Relaxed structures from a DFT study of these cases:
- a 2-atom Rh cluster on bare RuO2(110)
- a single Rh adatom on bare RuO2(110)
- a 3-atom Rh cluster on bare RuO2(110)
- a 4-atom Rh cluster on bare RuO2(110)
- a 5-atom Rh cluster on bare RuO2(110)
- a 6-atom Rh cluster on bare RuO2(110)

They can include metastable forms and reference structures, such as a clean host or a free molecule. Learned potentials proposed many of the starting structures, and made any amorphous part.

A slab (O72Rh6Ru36, net moment 3.7 μB), relaxed in PBEsol with the first 36 atoms held:
114
Lattice="11.253 0 0 -4.1649 10.4539 0 0 0 27.3" pbc="T T F"
O 0 0 2
O 8.684 1.742 2
O 6.114 3.484 2
O 3.544 5.227 2
O 0.975 6.969 2
O -1.595 8.711 2
O 2.367 0.725 3.229
Ru 4.342 0.871 3.229
Ru 9.968 0.871 3.229
O 6.316 1.017 3.229
O -0.202 2.467 3.229
Ru 1.772 2.613 3.229
Ru 7.399 2.613 3.229
O 3.747 2.759 3.229
O 8.481 4.21 3.229
Ru -0.797 4.356 3.229
Ru 4.829 4.356 3.229
O 1.177 4.502 3.229
O 5.912 5.952 3.229
Ru 2.259 6.098 3.229
Ru 7.886 6.098 3.229
O -1.393 6.244 3.229
O 3.342 7.694 3.229
Ru -0.31 7.84 3.229
Ru 5.316 7.84 3.229
O 7.291 7.986 3.229
O 0.772 9.437 3.229
Ru -2.88 9.582 3.229
Ru 2.747 9.582 3.229
O 4.721 9.728 3.229
O 0 0 4.457
O 8.684 1.742 4.457
O 6.114 3.484 4.457
O 3.544 5.227 4.457
O 0.975 6.969 4.457
O -1.595 8.711 4.457
O 4.33 0.862 5.109
O 1.771 2.595 5.109
O -0.8 4.326 5.11
O 7.885 6.088 5.111
O 5.304 7.837 5.106
O 2.727 9.586 5.104
Ru 5.612 0 6.318
Ru 3.05 1.728 6.322
Ru 0.48 3.467 6.32
O 1.563 5.076 6.346
Ru 9.175 5.21 6.313
Ru 6.591 6.965 6.306
Ru 4.024 8.711 6.305
O 1.964 0.122 6.393
O 6.708 1.6 6.373
Ru 8.678 1.732 6.406
O -0.607 1.865 6.397
O 4.132 3.337 6.352
Ru 6.099 3.48 6.401
O 8.07 3.617 6.395
Ru 3.531 5.221 6.374
O 5.506 5.362 6.375
O -0.993 6.816 6.355
Ru 0.974 6.952 6.398
O 2.941 7.103 6.362
O 7.686 8.56 6.361
Ru -1.597 8.694 6.39
O 0.372 8.834 6.384
O 5.117 10.307 6.369
Ru 7.085 10.437 6.417
O 1.771 2.602 7.543
O 7.907 6.101 7.51
O 5.295 7.872 7.532
O 2.732 9.581 7.515
O 4.333 0.871 7.559
O -0.769 4.355 7.553
O 8.664 1.689 8.339
O 6.04 3.405 8.333
O 3.469 5.185 8.278
O 0.97 6.915 8.333
O -1.582 8.667 8.313
O 7.074 10.41 8.359
O 5.851 5.929 9.242
Ru 4.298 0.857 9.442
Ru 1.764 2.55 9.411
Ru 7.791 6.032 9.42
Ru 2.7 9.561 9.382
Ru 7.323 2.525 9.548
O 8.477 4.166 9.485
Ru -0.753 4.308 9.475
Ru 4.739 4.372 9.546
O 3.302 7.701 9.507
Ru 5.235 7.801 9.471
O 7.243 7.924 9.463
O 0.751 9.447 9.539
O 2.359 0.674 9.601
Ru 9.936 0.828 9.617
O 6.253 0.959 9.57
O -0.166 2.407 9.562
O 1.171 4.416 9.649
Ru 2.278 6.049 9.611
O -1.414 6.178 9.632
Ru -0.279 7.824 9.583
Ru -2.844 9.515 9.579
O 4.628 9.699 9.595
O 3.699 2.731 9.655
O 6.115 3.607 10.743
O 0.998 6.944 10.654
O 8.721 1.83 10.804
O -1.646 8.437 10.845
O 6.97 10.241 10.779
O 3.724 5.479 10.914
Rh 9.008 3.773 11.407
Rh -2.346 6.585 11.541
Rh 6.694 8.398 11.458
Rh 6.934 5.119 11.699
Rh 5.026 6.617 11.867
Rh 7.146 6.995 13.336

A slab (O72Rh6Ru36, net moment 5 μB), relaxed in PBEsol with the first 36 atoms held:
114
Lattice="11.253 0 0 -4.1649 10.4539 0 0 0 27.3" pbc="T T F"
O 0 0 2
O 8.684 1.742 2
O 6.114 3.484 2
O 3.544 5.227 2
O 0.975 6.969 2
O -1.595 8.711 2
O 2.367 0.725 3.229
Ru 4.342 0.871 3.229
Ru 9.968 0.871 3.229
O 6.316 1.017 3.229
O -0.202 2.467 3.229
Ru 1.772 2.613 3.229
Ru 7.399 2.613 3.229
O 3.747 2.759 3.229
O 8.481 4.21 3.229
Ru -0.797 4.356 3.229
Ru 4.829 4.356 3.229
O 1.177 4.502 3.229
O 5.912 5.952 3.229
Ru 2.259 6.098 3.229
Ru 7.886 6.098 3.229
O -1.393 6.244 3.229
O 3.342 7.694 3.229
Ru -0.31 7.84 3.229
Ru 5.316 7.84 3.229
O 7.291 7.986 3.229
O 0.772 9.437 3.229
Ru -2.88 9.582 3.229
Ru 2.747 9.582 3.229
O 4.721 9.728 3.229
O 0 0 4.457
O 8.684 1.742 4.457
O 6.114 3.484 4.457
O 3.544 5.227 4.457
O 0.975 6.969 4.457
O -1.595 8.711 4.457
O 4.336 0.875 5.11
O 1.778 2.609 5.11
O -0.782 4.348 5.105
O 7.89 6.093 5.108
O 5.313 7.845 5.108
O 2.731 9.591 5.105
Ru 5.616 0.005 6.315
Ru 3.057 1.742 6.325
Ru 0.498 3.479 6.315
Ru -2.077 5.223 6.306
Ru 6.601 6.969 6.312
Ru 4.027 8.715 6.306
Ru -0.001 0 6.395
O 1.967 0.139 6.378
O 6.714 1.606 6.376
Ru 8.684 1.742 6.405
O -0.6 1.878 6.376
O 4.147 3.345 6.378
Ru 6.115 3.484 6.395
O 8.084 3.621 6.369
O 1.581 5.089 6.375
Ru 3.55 5.224 6.405
O 5.516 5.366 6.367
O -0.997 6.835 6.372
Ru 0.975 6.969 6.394
O 2.946 7.104 6.371
O 7.686 8.572 6.367
Ru -1.601 8.714 6.405
O 0.369 8.849 6.375
O 5.118 10.317 6.369
O -0.788 4.351 7.517
O 7.911 6.081 7.52
O 5.291 7.858 7.52
O 2.738 9.588 7.517
O 4.331 0.874 7.554
O 1.783 2.611 7.554
O -0.003 0.014 8.32
O 8.684 1.743 8.337
O 6.12 3.471 8.32
O 3.528 5.216 8.335
O 0.976 6.969 8.314
O -1.578 8.724 8.335
O 5.928 5.968 9.304
O 7.276 7.971 9.305
Ru 4.313 0.887 9.426
Ru 1.803 2.599 9.425
Ru -0.764 4.336 9.383
Ru 7.894 6.105 9.445
Ru 5.308 7.834 9.445
Ru 2.715 9.604 9.383
O 8.543 4.221 9.541
O -1.377 6.192 9.53
O 3.327 7.748 9.531
O 4.661 9.718 9.541
O 2.348 0.719 9.636
Ru 9.954 0.855 9.602
O 6.271 1.019 9.579
O -0.156 2.467 9.579
Ru 7.415 2.631 9.603
O 3.767 2.767 9.636
Ru 4.874 4.367 9.568
O 1.187 4.465 9.564
Ru 2.251 6.122 9.58
Ru -0.301 7.817 9.58
O 0.764 9.474 9.565
Ru -2.924 9.572 9.568
O 8.685 1.743 10.668
O 0.974 6.969 10.679
O 3.62 5.41 10.785
O -1.669 8.529 10.786
O 6.306 3.751 10.851
O 6.896 10.187 10.853
Rh 7.091 5.318 11.786
Rh 4.991 6.391 11.77
Rh 8.216 7.544 11.771
Rh 6.115 8.617 11.786
Rh 7.666 6.47 13.84
Rh 5.542 7.462 13.839

A slab (O72Rh6Ru36, net moment 1 μB), relaxed in r2SCAN+rVV10 with the first 36 atoms held:
114
Lattice="11.253 0 0 -4.1649 10.4539 0 0 0 27.3" pbc="T T F"
O 0 0 2
O 8.684 1.742 2
O 6.114 3.484 2
O 3.544 5.227 2
O 0.975 6.969 2
O -1.595 8.711 2
O 2.367 0.725 3.229
Ru 4.342 0.871 3.229
Ru 9.968 0.871 3.229
O 6.316 1.017 3.229
O -0.202 2.467 3.229
Ru 1.772 2.613 3.229
Ru 7.399 2.613 3.229
O 3.747 2.759 3.229
O 8.481 4.21 3.229
Ru -0.797 4.356 3.229
Ru 4.829 4.356 3.229
O 1.177 4.502 3.229
O 5.912 5.952 3.229
Ru 2.259 6.098 3.229
Ru 7.886 6.098 3.229
O -1.393 6.244 3.229
O 3.342 7.694 3.229
Ru -0.31 7.84 3.229
Ru 5.316 7.84 3.229
O 7.291 7.986 3.229
O 0.772 9.437 3.229
Ru -2.88 9.582 3.229
Ru 2.747 9.582 3.229
O 4.721 9.728 3.229
O 0 0 4.457
O 8.684 1.742 4.457
O 6.114 3.484 4.457
O 3.544 5.227 4.457
O 0.975 6.969 4.457
O -1.595 8.711 4.457
O 4.347 0.878 5.103
O 1.785 2.618 5.102
O -0.78 4.355 5.104
O 7.888 6.102 5.099
O 5.304 7.854 5.1
O 2.744 9.591 5.101
Ru 5.627 0.006 6.332
Ru 3.066 1.748 6.331
Ru 0.489 3.493 6.342
Ru -2.07 5.222 6.326
Ru 6.592 6.982 6.32
Ru 4.035 8.713 6.337
Ru 0.004 0.009 6.414
O 1.979 0.155 6.371
O 6.716 1.597 6.387
Ru 8.693 1.742 6.407
O -0.588 1.896 6.368
O 4.143 3.347 6.393
Ru 6.121 3.49 6.406
O 8.098 3.629 6.365
O 1.571 5.087 6.395
Ru 3.544 5.235 6.426
O 5.516 5.377 6.373
O -0.996 6.826 6.383
Ru 0.98 6.973 6.429
O 2.951 7.119 6.378
O 7.685 8.572 6.377
Ru -1.589 8.716 6.399
O 0.386 8.861 6.374
O 5.119 10.306 6.384
O 7.857 6.077 7.501
O 4.348 0.875 7.6
O 1.784 2.619 7.575
O -0.759 4.343 7.597
O 5.274 7.832 7.583
O 2.736 9.581 7.578
O 0.014 0.064 8.344
O 8.71 1.738 8.333
O 6.096 3.465 8.329
O -1.529 8.793 8.312
O 3.535 5.253 8.377
O 1.033 7.004 8.376
O -1.389 6.285 9.246
O 8.503 4.238 9.345
O 7.311 8.014 9.257
Ru 1.798 2.628 9.425
Ru 7.921 6.136 9.398
Ru 2.739 9.616 9.427
Ru 4.358 0.884 9.458
O 5.93 5.989 9.524
Ru 5.336 7.907 9.543
Ru 9.985 0.899 9.619
O -0.135 2.477 9.649
Ru 7.442 2.638 9.569
Ru -0.798 4.386 9.579
Ru 4.845 4.359 9.597
Ru -0.318 7.858 9.591
Ru -2.864 9.585 9.56
O 4.684 9.788 9.596
O 2.389 0.746 9.701
O 6.33 1.035 9.687
O 3.758 2.762 9.678
O 1.22 4.487 9.663
Ru 2.282 6.121 9.678
O 3.339 7.762 9.716
O 0.78 9.462 9.737
O 6.242 3.636 10.815
O -1.757 8.51 10.834
O 6.998 10.217 10.836
O 8.813 2.013 10.867
O 3.729 5.381 10.877
O 0.786 6.799 10.88
Rh -0.702 5.767 11.743
Rh 5.413 6.309 11.723
Rh 8.389 7.066 11.728
Rh 7.506 4.824 11.816
Rh 6.325 8.591 11.8
Rh 9.677 3.538 11.859

A slab (O72Rh6Ru36, net moment 2.7 μB), relaxed in RPBE with the first 36 atoms held:
114
Lattice="11.253 0 0 -4.1649 10.4539 0 0 0 27.3" pbc="T T F"
O 0 0 2
O 8.684 1.742 2
O 6.114 3.484 2
O 3.544 5.227 2
O 0.975 6.969 2
O -1.595 8.711 2
O 2.367 0.725 3.229
Ru 4.342 0.871 3.229
Ru 9.968 0.871 3.229
O 6.316 1.017 3.229
O -0.202 2.467 3.229
Ru 1.772 2.613 3.229
Ru 7.399 2.613 3.229
O 3.747 2.759 3.229
O 8.481 4.21 3.229
Ru -0.797 4.356 3.229
Ru 4.829 4.356 3.229
O 1.177 4.502 3.229
O 5.912 5.952 3.229
Ru 2.259 6.098 3.229
Ru 7.886 6.098 3.229
O -1.393 6.244 3.229
O 3.342 7.694 3.229
Ru -0.31 7.84 3.229
Ru 5.316 7.84 3.229
O 7.291 7.986 3.229
O 0.772 9.437 3.229
Ru -2.88 9.582 3.229
Ru 2.747 9.582 3.229
O 4.721 9.728 3.229
O 0 0 4.457
O 8.684 1.742 4.457
O 6.114 3.484 4.457
O 3.544 5.227 4.457
O 0.975 6.969 4.457
O -1.595 8.711 4.457
O 4.344 0.876 5.148
O 2.741 9.591 5.147
O 1.784 2.615 5.151
O -0.788 4.357 5.155
O 7.889 6.103 5.158
O 5.312 7.849 5.151
Ru 5.622 0.004 6.397
O 1.971 0.147 6.43
O 6.719 1.601 6.437
Ru 3.066 1.746 6.402
O -0.593 1.892 6.423
O 4.147 3.353 6.449
Ru 0.487 3.493 6.412
O 8.094 3.626 6.427
O 1.576 5.088 6.449
Ru -2.074 5.221 6.41
O 5.519 5.372 6.438
O -0.995 6.828 6.443
Ru 6.596 6.98 6.407
O 2.951 7.111 6.435
O 7.688 8.575 6.446
Ru -1.59 8.715 6.449
Ru 4.033 8.711 6.403
O 0.382 8.852 6.427
O 5.121 10.309 6.437
Ru 0 0.009 6.471
Ru 8.693 1.739 6.456
Ru 6.12 3.488 6.456
Ru 3.547 5.234 6.479
Ru 0.981 6.969 6.47
O 7.859 6.087 7.645
O 4.346 0.872 7.689
O 1.776 2.618 7.662
O -0.759 4.337 7.693
O 5.277 7.846 7.692
O 2.74 9.583 7.656
O -0.002 0.056 8.442
O 8.718 1.728 8.414
O 6.095 3.458 8.414
O 1.039 6.99 8.444
O -1.536 8.789 8.398
O 3.544 5.25 8.466
O -1.373 6.283 9.401
O 8.49 4.22 9.466
O 7.316 7.998 9.471
Ru 2.735 9.619 9.548
Ru 4.357 0.874 9.603
Ru 1.786 2.632 9.556
Ru 7.935 6.117 9.62
Ru 7.441 2.623 9.69
O 3.74 2.744 9.747
Ru 4.838 4.313 9.718
Ru -0.296 7.859 9.697
Ru 5.333 7.922 9.689
Ru -2.857 9.596 9.685
O 4.683 9.776 9.73
O 2.38 0.76 9.776
Ru 9.974 0.905 9.76
O 6.332 1.033 9.791
O -0.144 2.497 9.809
Ru -0.81 4.403 9.757
O 1.197 4.484 9.785
O 5.934 6 9.777
Ru 2.275 6.124 9.786
O 3.345 7.777 9.823
O 0.78 9.453 9.808
O 8.808 2 11.032
O 6.247 3.604 10.957
O 3.66 5.339 10.991
O 0.845 6.817 11.022
O -1.681 8.589 10.951
O 7.001 10.241 10.989
Rh 5.335 6.319 11.768
Rh 7.455 4.925 11.986
Rh -0.616 5.827 11.995
Rh -2.725 7.136 11.97
Rh 6.491 8.572 12.039
Rh 9.567 3.599 12.075

A slab (O72Rh6Ru36, net moment 8.5 μB), relaxed in r2SCAN+rVV10 with the first 36 atoms held:
114
Lattice="11.253 0 0 -4.1649 10.4539 0 0 0 27.3" pbc="T T F"
O 0 0 2
O 8.684 1.742 2
O 6.114 3.484 2
O 3.544 5.227 2
O 0.975 6.969 2
O -1.595 8.711 2
O 2.367 0.725 3.229
Ru 4.342 0.871 3.229
Ru 9.968 0.871 3.229
O 6.316 1.017 3.229
O -0.202 2.467 3.229
Ru 1.772 2.613 3.229
Ru 7.399 2.613 3.229
O 3.747 2.759 3.229
O 8.481 4.21 3.229
Ru -0.797 4.356 3.229
Ru 4.829 4.356 3.229
O 1.177 4.502 3.229
O 5.912 5.952 3.229
Ru 2.259 6.098 3.229
Ru 7.886 6.098 3.229
O -1.393 6.244 3.229
O 3.342 7.694 3.229
Ru -0.31 7.84 3.229
Ru 5.316 7.84 3.229
O 7.291 7.986 3.229
O 0.772 9.437 3.229
Ru -2.88 9.582 3.229
Ru 2.747 9.582 3.229
O 4.721 9.728 3.229
O 0 0 4.457
O 8.684 1.742 4.457
O 6.114 3.484 4.457
O 3.544 5.227 4.457
O 0.975 6.969 4.457
O -1.595 8.711 4.457
O 4.332 0.862 5.102
O 1.77 2.601 5.1
O -0.801 4.337 5.101
O 7.881 6.091 5.109
O 5.309 7.835 5.104
O 2.735 9.581 5.099
Ru 3.051 1.733 6.328
Ru 0.478 3.473 6.329
Ru 9.17 5.216 6.332
Ru 6.595 6.967 6.337
Ru 4.032 8.708 6.329
Ru 1.454 10.45 6.329
O 1.971 0.136 6.398
O 6.702 1.59 6.373
Ru 8.678 1.733 6.415
O -0.602 1.88 6.402
O 4.128 3.331 6.362
Ru 6.103 3.48 6.41
O 8.08 3.626 6.404
O 1.56 5.071 6.357
Ru 3.535 5.22 6.405
O 5.513 5.37 6.391
O -1.001 6.811 6.364
Ru 0.972 6.956 6.418
O 2.947 7.111 6.383
O 7.683 8.555 6.374
Ru -1.599 8.698 6.41
O 0.38 8.847 6.39
O 5.111 10.3 6.374
Ru 7.085 10.442 6.431
O 4.333 0.868 7.586
O 1.774 2.608 7.575
O -0.767 4.37 7.577
O 7.911 6.101 7.563
O 5.304 7.875 7.576
O 2.735 9.58 7.559
O 8.652 1.685 8.346
O 6.048 3.401 8.336
O 3.475 5.178 8.314
O -1.584 8.679 8.332
O 0.957 6.924 8.354
O 7.08 10.423 8.371
O 5.85 5.922 9.274
Ru 4.294 0.849 9.446
Ru 1.762 2.558 9.428
Ru 2.705 9.55 9.412
Ru -0.753 4.311 9.483
Ru 7.796 6.033 9.483
Ru 5.248 7.796 9.522
O 7.252 7.927 9.506
Ru 9.937 0.84 9.639
O 6.254 0.955 9.637
O -0.179 2.414 9.601
Ru 7.322 2.509 9.574
O 8.491 4.138 9.576
Ru 4.76 4.348 9.566
O 3.296 7.693 9.553
Ru -0.302 7.824 9.647
O 0.741 9.44 9.616
Ru -2.864 9.518 9.607
O 4.639 9.71 9.643
O 2.349 0.678 9.674
O 3.71 2.726 9.718
O 1.188 4.435 9.705
Ru 2.252 6.072 9.65
O -1.415 6.179 9.672
O 6.118 3.56 10.808
O 0.962 6.956 10.767
O 6.983 10.274 10.826
O 8.714 1.856 10.867
O 3.698 5.436 10.899
O -1.657 8.448 10.906
Rh 9.049 3.794 11.482
Rh -2.35 6.557 11.599
Rh 6.542 8.47 11.572
Rh 6.913 5.115 11.746
Rh 4.986 6.591 11.924
Rh 7.168 6.971 13.368

A slab (O72Rh6Ru36, net moment 2.9 μB), relaxed in RPBE with the first 36 atoms held:
114
Lattice="11.253 0 0 -4.1649 10.4539 0 0 0 27.3" pbc="T T F"
O 0 0 2
O 8.684 1.742 2
O 6.114 3.484 2
O 3.544 5.227 2
O 0.975 6.969 2
O -1.595 8.711 2
O 2.367 0.725 3.229
Ru 4.342 0.871 3.229
Ru 9.968 0.871 3.229
O 6.316 1.017 3.229
O -0.202 2.467 3.229
Ru 1.772 2.613 3.229
Ru 7.399 2.613 3.229
O 3.747 2.759 3.229
O 8.481 4.21 3.229
Ru -0.797 4.356 3.229
Ru 4.829 4.356 3.229
O 1.177 4.502 3.229
O 5.912 5.952 3.229
Ru 2.259 6.098 3.229
Ru 7.886 6.098 3.229
O -1.393 6.244 3.229
O 3.342 7.694 3.229
Ru -0.31 7.84 3.229
Ru 5.316 7.84 3.229
O 7.291 7.986 3.229
O 0.772 9.437 3.229
Ru -2.88 9.582 3.229
Ru 2.747 9.582 3.229
O 4.721 9.728 3.229
O 0 0 4.457
O 8.684 1.742 4.457
O 6.114 3.484 4.457
O 3.544 5.227 4.457
O 0.975 6.969 4.457
O -1.595 8.711 4.457
O 4.33 0.86 5.15
O -0.797 4.327 5.149
O 7.888 6.091 5.148
O 5.304 7.841 5.146
O 2.732 9.588 5.147
O 1.769 2.596 5.151
Ru 5.614 0.001 6.401
O 6.705 1.6 6.44
Ru 3.053 1.733 6.401
O 4.13 3.337 6.411
Ru 0.479 3.475 6.409
O 1.563 5.075 6.411
Ru -2.072 5.207 6.392
Ru 3.532 5.224 6.433
O 5.51 5.368 6.437
O -0.993 6.817 6.43
Ru 6.591 6.973 6.386
O 2.943 7.11 6.426
O 7.684 8.563 6.435
Ru 4.029 8.71 6.395
O 5.115 10.306 6.438
O 1.966 0.132 6.467
Ru 8.679 1.735 6.47
O -0.602 1.875 6.469
Ru 6.098 3.483 6.47
O 8.073 3.62 6.457
Ru 0.977 6.954 6.474
Ru -1.596 8.701 6.467
O 0.375 8.839 6.461
Ru 7.084 10.445 6.495
O 7.906 6.082 7.611
O 2.741 9.586 7.649
O 4.336 0.881 7.69
O 1.777 2.612 7.676
O -0.765 4.369 7.689
O 5.287 7.87 7.664
O 8.663 1.699 8.438
O 6.025 3.417 8.436
O 3.479 5.186 8.378
O -1.576 8.686 8.438
O 0.994 6.912 8.451
O 7.065 10.431 8.484
O 5.877 5.945 9.447
O 7.281 7.922 9.447
Ru 7.822 6.049 9.55
Ru 2.727 9.572 9.546
Ru 4.296 0.87 9.603
Ru 1.782 2.553 9.572
O 8.463 4.185 9.571
O -0.16 2.43 9.721
Ru 7.351 2.578 9.695
Ru -0.779 4.31 9.691
Ru 4.739 4.406 9.716
O 3.349 7.718 9.717
Ru -0.259 7.825 9.736
Ru 5.318 7.824 9.692
O 0.77 9.455 9.692
O 2.349 0.663 9.821
Ru 9.933 0.865 9.773
O 6.274 0.979 9.774
Ru 2.329 6.047 9.79
O -1.406 6.196 9.799
Ru -2.88 9.491 9.759
O 4.66 9.725 9.798
O 3.712 2.756 9.893
O 1.178 4.415 9.863
O 1.032 6.951 10.84
O 6.147 3.624 10.936
O 8.762 1.958 10.992
O -1.622 8.495 11.031
O 6.98 10.309 11.014
O 3.734 5.488 11.173
Rh 9.161 3.823 11.827
Rh -2.416 6.735 11.791
Rh 6.713 8.563 11.904
Rh 6.974 5.107 11.997
Rh 5.069 6.687 12.113
Rh 7.14 6.965 13.716
